Relaxed surfaces of Ac2Ge2O7 (P-1)

Miller indices refer to the conventional cell with roughly a = 7.2 Å, b = 7.3 Å, c = 13.2 Å, alpha = 94.1°, beta = 90.6°, gamma = 91.0°. A slab's termination, or an adsorbate's site, needn't be the most stable one. Unless it was free, the lattice is the bulk crystal's, which may come from another functional.

A (010) slab (16 Ac, 16 Ge and 56 O atoms), relaxed in r2SCAN with the first 44 atoms held:
88
Lattice="7.1948 0 0 -0.0451 13.0752 0 0 0 31.4463" pbc="T T F"
O 7.151 11.161 12.124
O 5.524 8.548 12.618
Ac 0.82 8.829 12.692
O 1.722 0.506 12.816
O 2.577 10.861 13.078
Ge 1.032 2.069 13.198
O 2.955 7.807 13.348
Ac 4.682 1.919 13.379
O 2.362 3.064 13.708
O 5.008 4.805 13.777
O 0.131 6.296 13.786
Ac 2.517 5.455 13.979
Ge 4.461 8.401 13.951
O 4.904 12.484 14.081
Ge 3.582 11.411 14.406
O 7.076 1.647 14.503
Ac 0.26 12.13 14.498
Ge 6.032 5.77 14.854
O 4.33 9.837 14.996
O 0.49 9.526 15.148
O 5.002 7.229 15.214
O 2.507 12.048 15.614
O 4.558 2.462 15.832
O 2.064 7.282 16.233
O 6.575 4.985 16.298
O 2.735 4.673 16.45
Ge 1.034 8.74 16.593
Ac 6.806 2.381 16.948
O -0.011 12.863 16.944
Ge 3.484 3.1 17.041
O 2.162 2.027 17.365
Ge 2.605 6.11 17.495
Ac 4.548 9.056 17.467
O 6.934 8.214 17.66
O 2.057 9.706 17.669
O 4.704 11.447 17.738
O 4.11 6.703 18.098
Ac 2.384 12.592 18.068
Ge 6.034 12.442 18.248
O 4.489 3.649 18.368
O 5.389 0.929 18.63
Ac 6.245 5.681 18.754
O 1.542 5.963 18.829
O 7.109 3.349 19.323
O 6.811 8.827 8.544
O 4.995 2.365 8.761
O 1.971 6.829 8.971
O 2.588 4.065 9.279
Ge 0.909 8.18 9.472
Ac 7.046 1.785 9.756
Ge 3.662 2.705 9.82
O 0.145 12.476 9.772
O 2.492 1.397 10.03
Ac 4.834 8.616 10.034
Ge 2.659 5.622 10.113
O 2.035 9.297 10.303
O 4.285 6.219 10.432
O 4.735 11.036 10.434
O 7.049 7.498 10.771
Ac 2.381 12.056 10.886
Ge 6.107 11.983 10.961
O 4.475 3.305 11.282
O 5.539 0.493 11.406
Ac 6.287 5.235 11.594
O 1.711 5.5 11.571
O 0.014 2.867 12.009
O 7.052 11.644 19.437
O 5.355 9.011 19.875
Ac 0.778 9.276 19.853
O 1.572 0.942 20.04
O 2.591 11.206 20.165
Ge 0.959 2.527 20.485
Ac 4.684 2.455 20.56
O 0.016 7.013 20.676
O 2.33 3.475 21.013
O 2.78 8.292 21.015
O 5.031 5.214 21.143
Ge 4.407 8.889 21.333
O 4.619 0.038 21.416
Ac 2.232 5.895 21.412
Ge 3.403 11.806 21.626
O 6.92 2.035 21.674
Ac 0.02 12.726 21.691
Ge 6.156 6.331 21.975
O 4.477 10.446 22.167
O 5.095 7.682 22.476
O 2.07 12.145 22.686
O 0.255 5.683 22.902
